Relaxed structures from a DFT study of interstitial Si in Si3N4 (P63/m)

They can include metastable forms, forms that only their symmetry keeps from distorting, and reference structures, such as a clean host or a free molecule. Many lattices were held, and may come from another functional. Learned potentials proposed many of the starting structures, and made any amorphous part.

A supercell with the defect (48 N and 37 Si atoms, charge +2), relaxed in r2SCAN:
85
Lattice="3.8027 -6.5865 -5.8122 3.8027 6.5865 -5.8122 7.6055 0 5.8122" pbc="T T T"
Si 7.628 0.352 -10.109
N 10.002 -0.191 -9.453
N 6.65 2.049 -9.486
N 6.213 -2.019 -9.445
Si 5.385 -1.546 -7.988
Si 10.034 -1.166 -7.977
Si 7.418 2.683 -7.966
N 6.594 2.167 -6.55
Si 7.812 -2.671 -6.535
N 6.216 -1.988 -6.533
N 10.015 -0.205 -6.538
Si 5.186 1.154 -6.535
Si 9.82 1.51 -6.519
Si 3.544 -3.778 -5.137
N 8.617 -2.155 -5.089
N 11.391 -2.2 -5.089
N 3.809 -2.132 -5.076
Si 12.98 -1.577 -5.09
Si 5.422 -1.485 -5.081
Si 10.021 -1.15 -5.084
N 5.232 0.219 -5.084
N 12.856 0.197 -5.074
N 8.973 1.958 -5.085
Si 7.393 2.659 -5.081
N 4.847 4.383 -5.079
N 7.629 4.373 -5.089
Si 6.268 5.395 -5.096
N 5.079 -4.725 -5.042
Si 6.111 -5.026 -3.589
N 7.653 -4.367 -3.64
Si 7.834 -2.643 -3.632
N 6.225 -1.993 -3.634
N 2.373 -0.199 -3.626
N 10.027 -0.196 -3.631
Si 12.673 1.139 -3.614
Si 5.187 1.153 -3.625
Si 9.788 1.522 -3.625
N 3.799 2.178 -3.623
N 6.58 2.18 -3.631
N 11.381 2.219 -3.637
Si 4.019 3.876 -3.627
N 5.186 -4.636 -2.185
Si 11.197 -3.911 -2.197
N 3.801 -2.204 -2.201
N 8.629 -2.167 -2.176
N 11.399 -2.199 -2.171
Si 5.401 -1.517 -2.18
Si 2.416 -1.161 -2.189
Si 10.027 -1.146 -2.176
N 5.201 0.2 -2.176
N 12.826 0.194 -2.185
N 8.973 1.979 -2.176
Si 7.387 2.676 -2.179
N 4.811 4.423 -2.182
N 7.61 4.394 -2.184
Si 9.203 5.067 -2.179
Si 8.972 -5.429 -0.741
N 7.603 -4.391 -0.724
N 10.386 -4.406 -0.726
Si 7.819 -2.671 -0.729
N 6.234 -1.977 -0.729
N 2.382 -0.224 -0.72
N 9.995 -0.192 -0.73
Si 5.178 1.152 -0.724
Si 2.215 1.492 -0.747
Si 9.813 1.53 -0.727
N 3.782 2.194 -0.701
N 6.57 2.182 -0.731
N 11.412 2.189 -0.732
Si 11.629 3.898 -0.728
N 10.048 4.622 -0.723
N 8.651 -2.201 0.728
Si 5.409 -1.52 0.723
Si 10.005 -1.113 0.725
N 5.201 0.201 0.725
N 8.981 1.983 0.725
Si 7.389 2.667 0.715
Si 7.808 -2.65 2.179
N 6.238 -1.951 2.18
Si 5.218 1.145 2.173
Si 9.807 1.524 2.179
N 6.6 2.169 2.173
N 8.64 -2.202 3.629
N 5.215 0.208 3.634
N 8.971 1.965 3.645

A supercell with the defect (48 N and 37 Si atoms, charge +2), relaxed in HSE06:
85
Lattice="3.8027 -6.5865 -5.8122 3.8027 6.5865 -5.8122 7.6055 0 5.8122" pbc="T T T"
Si 7.628 0.357 -10.111
N 9.995 -0.189 -9.455
N 6.653 2.042 -9.488
N 6.216 -2.015 -9.446
Si 5.386 -1.547 -7.989
Si 10.034 -1.164 -7.979
Si 7.417 2.682 -7.968
N 6.593 2.167 -6.552
Si 7.813 -2.673 -6.534
N 6.217 -1.988 -6.534
N 10.015 -0.204 -6.54
Si 5.185 1.153 -6.535
Si 9.82 1.511 -6.518
Si 3.542 -3.777 -5.137
N 8.618 -2.156 -5.089
N 11.393 -2.2 -5.09
N 3.81 -2.131 -5.077
Si 12.982 -1.577 -5.091
Si 5.423 -1.485 -5.082
Si 10.023 -1.15 -5.085
N 5.231 0.219 -5.083
N 12.862 0.197 -5.074
N 8.972 1.959 -5.084
Si 7.392 2.66 -5.082
N 4.845 4.388 -5.078
N 7.628 4.373 -5.091
Si 6.267 5.396 -5.096
N 5.072 -4.733 -5.04
Si 6.11 -5.025 -3.589
N 7.653 -4.367 -3.64
N 10.402 -4.417 -3.639
Si 7.836 -2.644 -3.631
N 6.226 -1.994 -3.635
N 2.375 -0.198 -3.627
N 10.029 -0.195 -3.633
Si 12.672 1.136 -3.614
Si 5.186 1.153 -3.624
Si 9.788 1.524 -3.624
N 3.799 2.179 -3.621
N 6.579 2.181 -3.632
N 11.382 2.219 -3.636
Si 4.02 3.878 -3.626
N 5.185 -4.639 -2.185
Si 11.197 -3.91 -2.197
N 3.801 -2.206 -2.204
N 8.63 -2.167 -2.175
N 11.4 -2.199 -2.17
Si 5.4 -1.519 -2.181
Si 2.417 -1.161 -2.19
Si 10.029 -1.145 -2.177
N 5.2 0.199 -2.175
N 12.827 0.194 -2.184
N 8.972 1.98 -2.175
Si 7.386 2.677 -2.18
N 4.812 4.423 -2.18
N 7.609 4.395 -2.186
Si 9.202 5.065 -2.18
Si 8.972 -5.43 -0.74
N 7.603 -4.392 -0.723
N 10.387 -4.408 -0.726
Si 7.821 -2.671 -0.728
N 6.234 -1.978 -0.731
N 2.382 -0.225 -0.721
N 9.996 -0.191 -0.731
Si 5.176 1.151 -0.723
Si 2.214 1.492 -0.745
Si 9.813 1.532 -0.726
N 3.78 2.194 -0.697
N 6.568 2.182 -0.732
N 11.413 2.189 -0.732
Si 11.63 3.898 -0.727
N 10.047 4.621 -0.724
N 8.654 -2.202 0.73
Si 5.408 -1.522 0.722
Si 10.007 -1.112 0.724
N 5.201 0.199 0.727
N 8.981 1.984 0.726
Si 7.388 2.668 0.715
Si 7.809 -2.651 2.18
N 6.237 -1.953 2.178
Si 5.217 1.145 2.174
Si 9.807 1.526 2.18
N 8.64 -2.201 3.63
N 5.214 0.207 3.635
N 8.971 1.966 3.646

A supercell with the defect (48 N and 37 Si atoms, charge +2), relaxed in PBEsol:
85
Lattice="3.8027 -6.5865 -5.8122 3.8027 6.5865 -5.8122 7.6055 0 5.8122" pbc="T T T"
Si 7.617 0.26 -10.092
N 9.989 -0.175 -9.455
N 6.623 2.059 -9.476
N 6.233 -2.014 -9.446
Si 5.392 -1.558 -7.985
Si 10.044 -1.148 -7.98
Si 7.391 2.685 -7.972
Si 7.829 -2.674 -6.534
N 6.226 -2.002 -6.533
N 10.024 -0.189 -6.538
Si 5.177 1.141 -6.533
Si 9.812 1.528 -6.523
N 6.575 2.171 -6.546
Si 3.53 -3.795 -5.126
N 11.389 -2.199 -5.088
N 3.811 -2.14 -5.075
N 8.629 -2.149 -5.089
Si 12.984 -1.594 -5.093
Si 5.426 -1.506 -5.08
Si 10.029 -1.135 -5.084
N 5.229 0.203 -5.083
N 12.876 0.182 -5.071
N 8.962 1.968 -5.086
Si 7.377 2.662 -5.081
N 4.849 4.411 -5.078
N 7.628 4.374 -5.088
Si 6.282 5.417 -5.098
N 5.077 -4.711 -5.049
Si 6.089 -5.002 -3.599
N 7.65 -4.369 -3.64
N 10.388 -4.421 -3.638
Si 7.849 -2.648 -3.631
N 6.232 -2.011 -3.632
N 2.378 -0.185 -3.628
N 10.039 -0.18 -3.632
Si 5.178 1.137 -3.625
Si 12.673 1.133 -3.612
Si 9.784 1.539 -3.626
N 3.8 2.177 -3.626
N 6.562 2.183 -3.631
N 11.381 2.221 -3.638
Si 4.04 3.87 -3.624
N 5.168 -4.628 -2.186
Si 11.181 -3.909 -2.195
N 3.801 -2.201 -2.198
N 8.644 -2.163 -2.176
N 11.401 -2.198 -2.173
Si 5.406 -1.535 -2.179
Si 2.428 -1.145 -2.189
Si 10.039 -1.133 -2.176
N 5.197 0.186 -2.176
N 12.831 0.182 -2.184
N 8.964 1.991 -2.176
Si 7.371 2.679 -2.179
N 4.824 4.432 -2.182
N 7.609 4.396 -2.186
Si 9.208 5.053 -2.182
Si 8.968 -5.442 -0.74
N 7.605 -4.393 -0.723
N 10.375 -4.414 -0.727
Si 7.838 -2.675 -0.729
N 6.244 -1.99 -0.729
N 2.385 -0.206 -0.722
N 10.004 -0.178 -0.73
Si 5.167 1.14 -0.726
Si 2.205 1.516 -0.742
Si 9.808 1.546 -0.727
N 3.785 2.196 -0.704
N 6.555 2.181 -0.731
N 11.414 2.191 -0.731
Si 11.644 3.899 -0.732
N 10.056 4.612 -0.725
N 8.669 -2.201 0.727
Si 5.415 -1.535 0.722
Si 10.021 -1.106 0.724
N 5.191 0.186 0.724
N 8.974 2 0.724
Si 7.372 2.669 0.716
Si 7.826 -2.651 2.177
N 6.248 -1.96 2.179
Si 5.204 1.133 2.173
Si 9.8 1.538 2.179
N 8.655 -2.198 3.628
N 5.206 0.193 3.633
N 8.965 1.981 3.642

A supercell with the defect (48 N and 37 Si atoms, charge +2), relaxed in RPBE:
85
Lattice="3.8027 -6.5865 -5.8122 3.8027 6.5865 -5.8122 7.6055 0 5.8122" pbc="T T T"
Si 7.617 0.267 -10.088
N 9.996 -0.177 -9.455
N 6.622 2.063 -9.476
N 6.229 -2.017 -9.446
N 8.624 -2.153 -7.994
Si 5.39 -1.556 -7.985
Si 10.044 -1.151 -7.979
Si 7.395 2.686 -7.97
Si 7.826 -2.671 -6.534
N 6.226 -1.997 -6.533
N 10.02 -0.192 -6.539
Si 5.18 1.142 -6.534
Si 9.812 1.524 -6.523
N 6.58 2.167 -6.547
Si 3.532 -3.795 -5.127
N 11.389 -2.2 -5.089
N 3.81 -2.14 -5.075
N 8.624 -2.145 -5.089
Si 12.984 -1.591 -5.093
Si 5.426 -1.503 -5.08
Si 10.027 -1.137 -5.084
N 5.234 0.205 -5.083
N 12.872 0.184 -5.072
N 8.961 1.961 -5.086
Si 7.38 2.66 -5.081
N 4.85 4.407 -5.078
N 7.629 4.373 -5.089
Si 6.281 5.414 -5.098
N 5.079 -4.71 -5.05
Si 6.092 -5.006 -3.598
N 7.651 -4.368 -3.641
Si 7.846 -2.646 -3.631
N 6.232 -2.006 -3.632
N 10.035 -0.183 -3.632
Si 5.182 1.139 -3.625
Si 12.673 1.135 -3.612
Si 9.783 1.535 -3.626
N 3.8 2.176 -3.625
N 6.567 2.18 -3.631
N 11.38 2.221 -3.638
Si 4.037 3.871 -3.625
N 5.169 -4.631 -2.186
Si 11.184 -3.91 -2.195
N 3.801 -2.2 -2.198
N 8.639 -2.16 -2.176
N 11.4 -2.199 -2.173
Si 5.406 -1.531 -2.179
Si 2.425 -1.146 -2.189
Si 10.035 -1.134 -2.176
N 5.202 0.189 -2.176
N 12.833 0.184 -2.184
N 8.963 1.985 -2.176
Si 7.374 2.677 -2.179
N 7.61 4.395 -2.186
Si 9.208 5.056 -2.181
Si 8.968 -5.44 -0.741
N 7.603 -4.392 -0.723
N 10.377 -4.414 -0.727
Si 7.834 -2.672 -0.729
N 6.244 -1.984 -0.729
N 2.383 -0.208 -0.722
N 9.999 -0.181 -0.729
Si 5.17 1.141 -0.725
Si 2.207 1.512 -0.744
Si 9.807 1.542 -0.728
N 3.785 2.197 -0.703
N 6.559 2.178 -0.731
N 11.413 2.19 -0.731
Si 11.641 3.899 -0.732
N 10.056 4.616 -0.725
N 8.664 -2.199 0.727
Si 5.416 -1.531 0.722
Si 10.017 -1.107 0.724
N 5.196 0.189 0.724
N 8.974 1.994 0.724
Si 7.375 2.667 0.716
Si 7.823 -2.65 2.177
N 6.249 -1.954 2.179
N 9.978 -0.188 2.184
Si 5.207 1.134 2.173
Si 9.8 1.535 2.179
N 6.59 2.163 2.174
N 8.651 -2.196 3.629
N 5.211 0.196 3.633
N 8.964 1.975 3.642
